Relaxed structures: amorphous Ti64Ta36 oxide

A learned potential made each cell by melting and quenching, and DFT then relaxed it at 0 K.

A cell of the glass, with its volume free (O70Ta12Ti20), relaxed in r2SCAN+rVV10:
102
Lattice="10.756 0 0 0 10.756 0 0 0 10.756" pbc="T T T"
O 4.722 6.067 0.011
O 3.779 10.039 0.024
Ta 6.418 5.19 0.054
Ti 7.434 0.653 0.395
Ta 10.227 9.231 0.383
O 8.308 4.961 0.719
O 7.068 7.207 0.823
O 1.892 6.054 0.863
O 4.667 1.635 1.037
Ti 0.106 1.663 1.11
Ti 8.938 6.435 1.438
O 1.008 8.782 1.448
O 6.457 9.964 1.451
O 5.89 4.134 1.59
Ti 4.562 10.323 1.712
O 1.696 1.037 1.786
O 7.376 1.917 1.886
O 10.111 10.661 1.949
O 9.02 8.518 2.129
O 4.766 8.412 2.178
Ti 5.578 2.546 2.455
O 10.098 2.585 2.505
Ta 6.669 8.15 2.521
Ti 1.615 6.124 2.647
Ti 1.444 10.175 2.579
O 10.326 6.041 2.745
O 3.546 6.162 2.97
O 7.811 6.586 3.03
O 3.171 9.804 3.037
O 5.218 0.636 3.151
Ta 8.566 2.469 3.554
O 4.392 3.391 3.619
O 1.737 4.649 3.738
Ta 9.377 9.676 3.693
O 8.284 0.487 3.777
O 1.82 7.611 3.792
O 8.358 4.3 3.896
Ti 3.789 7.996 3.916
O 5.637 7.272 3.996
O 7.358 9.155 3.99
O 0.499 9.964 4.157
O 6.615 2.332 4.257
Ti 3.435 4.793 4.293
Ta 9.167 5.933 4.418
Ti 6.245 0.109 4.594
O 10.037 7.794 4.792
O 5.013 9.528 5.028
O 9.32 2.183 5.325
O 3.852 6.374 5.392
O 5.974 4.838 5.459
Ti 5.437 3.077 5.585
Ti 1.173 8.107 5.572
O 10.199 5.167 5.715
Ti 5.976 6.594 5.714
O 7.905 6.867 5.747
O 2.863 8.813 5.702
O 9.169 9.874 5.711
O 4.892 1.12 5.765
O 3.637 3.543 5.979
O 2.417 0.922 6.214
O 7.088 0.349 6.317
Ti 8.879 0.823 6.43
Ti 3.889 10.398 6.366
O 1.548 6.628 6.617
Ti 9.13 8.126 6.689
O 1.292 3.768 6.981
O 0.355 9.029 6.975
O 6.226 2.846 7.18
O 5.237 7.313 7.196
Ta 2.573 2.44 7.272
Ti 3.452 6.677 7.302
Ta 0.15 5.204 7.628
O 10.25 0.558 7.684
O 9.79 6.798 7.712
O 5.081 10.291 7.839
Ti 6.31 1.195 7.866
O 8.035 8.801 7.959
O 8.208 1.536 8.136
O 2.739 9.919 8.096
O 3.59 5.176 8.162
O 9.811 3.788 8.378
O 4.066 2.014 8.485
Ta 0.928 10.214 8.453
O 1.331 1.612 8.585
Ta 10.038 2.06 9.108
O 1.207 5.556 9.128
O 3.255 7.533 9.076
O 7.217 6.206 9.247
Ti 4.218 9.197 9.263
O 0.488 8.74 9.541
Ta 7.608 7.983 9.628
O 5.955 3.736 9.725
O 5.881 8.652 9.743
O 6.278 1.059 9.828
Ta 2.951 5.678 10.078
Ti 4.583 2.607 10.159
O 0.139 0.214 10.257
O 3.263 3.808 10.444
O 8.385 9.8 10.524
O 0.336 2.854 10.568
O 9.401 7.447 10.629
O 8.936 1.654 10.66

A cell of the glass, with its volume free (O70Ta12Ti20), relaxed in r2SCAN+rVV10:
102
Lattice="10.8514 0 0 0 10.8514 0 0 0 10.8514" pbc="T T T"
O 7.131 0.446 0.105
Ti 2.621 0.862 0.146
O 0.827 6.664 0.223
O 1.29 2.056 0.559
Ti 8.497 4.077 0.897
O 10.344 3.686 0.994
O 9.208 9.539 0.961
O 2.703 4.079 1.111
O 6.565 8.876 1.211
O 1.105 9.144 1.315
O 6.975 3.09 1.443
Ti 5.105 7.865 1.515
O 6.127 6.28 1.697
Ti 7.627 10.205 1.656
O 3.359 0.614 1.85
Ta 1.34 7.318 1.912
O 3.269 6.906 2.099
Ta 1.203 3.465 2.184
O 6.141 0.452 2.549
O 0.843 5.436 2.466
O 8.528 4.801 2.652
O 8.507 1.196 2.761
O 4.407 9.07 2.795
O 10.502 7.474 2.948
O 0.483 1.751 2.972
Ta 6.756 2.24 3.101
Ta 4.347 0.023 3.325
Ta 6.777 5.717 3.349
O 7.84 9.456 3.439
O 5.785 4.103 3.566
Ti 10.082 5.656 3.608
O 2.453 3.369 3.7
Ti 10.017 0.892 3.847
O 1.846 7.775 3.937
O 10.74 10.08 3.942
O 4.915 1.927 3.982
O 10.794 3.94 3.981
O 8.346 6.696 4.015
O 5.516 7.064 3.997
Ti 3.541 7.013 4.053
O 7.678 2.785 4.691
Ta 0.162 8.418 4.822
O 3.249 10.639 4.847
Ti 4.163 3.501 4.858
O 3.722 5.395 4.871
Ti 7.615 9.63 5.121
O 5.753 10.196 5.094
Ti 1.129 2.999 5.192
O 10.518 6.488 5.293
O 8.615 0.319 5.435
O 10.698 1.648 5.534
O 6.755 5.635 5.574
O 3.956 8.056 5.568
O 9.239 8.583 5.646
Ti 8.48 6.779 5.918
O 2.948 2.546 5.972
O 8.985 4.82 6.082
Ti 5.454 7.036 6.06
Ti 7.475 3.732 6.23
O 6.973 8.038 6.197
O 1.228 8.782 6.315
Ti 4.334 10.078 6.262
O 5.458 3.559 6.359
O 0.801 4.061 6.517
O 4.882 0.808 7.114
Ta 9.507 1.002 7.075
O 2.53 0.088 7.425
O 8.208 2.494 7.36
Ti 10.423 5.132 7.416
O 4.813 6.089 7.614
O 10.565 10.403 7.557
Ti 3.468 1.665 7.719
O 4.902 8.842 7.694
O 8.999 6.718 7.785
O 0.828 6.374 7.864
Ti 1.33 9.662 7.932
O 7.161 4.795 8.133
O 10.715 2.028 8.221
O 8.156 0.185 8.291
O 3.498 3.595 8.283
Ta 5.31 4.159 8.374
O 2.584 8.351 8.678
O 5.974 2.421 8.96
O 9.974 4.441 8.957
Ta 4.484 7.556 9
Ti 7.859 6.16 9.133
O 6.416 7.207 9.321
Ti 1.359 7.084 9.356
O 0.089 8.641 9.384
Ta 7.49 1.463 9.493
O 3.529 1.536 9.656
O 1.404 3.828 9.655
O 3.037 6.183 9.666
Ta 10.72 2.738 9.971
O 1.666 10.551 10.005
O 4.97 4.657 10.134
O 8.634 2.801 10.21
Ti 3.048 4.385 10.194
O 10.178 0.793 10.441
O 8.265 5.565 10.817
O 4.377 8.262 10.757
Ta 10.762 9.88 10.814

A cell of the glass, with its volume free (O67Ta10Ti21), relaxed in r2SCAN+rVV10:
98
Lattice="10.5204 0 0 0 10.5204 0 0 0 10.5204" pbc="T T T"
O 4.841 6.335 0.099
Ti 1.161 10.156 0.172
O 1.361 4.162 0.379
O 7.17 9.76 0.446
Ti 4.409 0.829 0.542
O 5.464 2.366 0.466
Ta 8.289 5.474 0.57
O 2.288 6.996 0.766
O 3.798 4.132 0.855
O 10.46 0.856 0.965
O 2.741 1.618 0.982
O 6.748 4.34 1.053
Ti 0.633 7.283 1.164
O 8.229 7.217 1.394
O 8.364 2.057 1.579
Ti 2.411 3.271 1.629
Ti 3.99 7.184 1.551
O 5.518 8.287 1.862
Ti 7.399 8.743 1.891
O 0.86 9.033 1.953
O 5.368 0.527 2.107
Ti 6.508 2.237 2.079
O 8.827 4.716 2.303
O 3.316 8.871 2.468
O 8.805 9.903 2.526
O 0.76 3.319 2.712
O 0.449 6.274 2.693
O 3.936 5.972 2.855
Ta 9.216 1.02 3.15
O 5.697 3.36 3.2
Ti 10.194 4.789 3.367
Ti 4.897 9.498 3.354
O 3.087 3.302 3.483
O 7.364 1.496 3.665
Ta 1.753 9.381 3.669
O 6.802 8.826 3.783
O 0.57 0.712 3.902
Ti 4.72 4.65 3.905
O 3.278 0.134 4.011
O 6.234 5.821 4.206
Ti 1.554 2.853 4.447
O 2.232 7.762 4.429
O 9.688 3.059 4.553
O 10.405 8.711 4.584
O 5.462 0.163 4.844
O 4.572 8.148 4.763
O 9.432 5.61 5.006
O 8.823 0.335 5.075
Ta 6.297 7.419 5.116
O 1.396 4.438 5.267
Ti 7.027 0.859 5.63
O 4.682 4.277 5.705
Ti 9.821 7.393 5.763
O 1.86 9.856 5.787
Ta 3.817 0.594 5.926
O 2.427 2.016 5.893
O 8.054 7.764 5.876
Ti 10.445 10.265 5.857
Ta 8.915 4.015 6.085
Ti 2.894 7.993 6.15
O 7.547 2.597 6.254
O 1.081 6.953 6.403
O 5.21 1.835 6.517
O 0.095 1.381 6.735
O 3.411 6.273 6.655
O 7.364 4.929 6.802
O 4.167 9.415 6.776
Ti 5.858 3.589 6.857
Ti 1.955 5.309 6.894
O 5.959 7.089 6.963
O 10.19 9.012 7.14
O 7.041 10.412 7.149
O 10.056 4.102 7.486
O 9.466 6.689 7.661
O 3.149 0.809 7.895
Ta 1.496 1.789 7.888
Ti 7.549 6.818 7.888
O 2.001 3.692 8.061
O 2.307 8.386 8.093
Ti 0.534 7.769 8.355
O 5.259 3.943 8.545
O 1.308 5.981 8.619
Ti 3.815 9.522 8.73
O 7.867 8.372 8.763
O 5.302 8.645 9.037
O 1.036 0.245 9.052
Ta 6.886 9.956 9.055
O 0.277 2.443 9.309
O 5.169 0.457 9.39
O 8.202 0.967 9.364
Ta 0.354 4.442 9.409
O 7.212 5.783 9.498
O 0.34 8.515 10.065
O 9.073 3.838 10.166
Ta 5.302 4.55 10.349
Ti 9.294 1.871 10.403
O 10.09 6.043 10.471
O 3.088 9.871 10.48
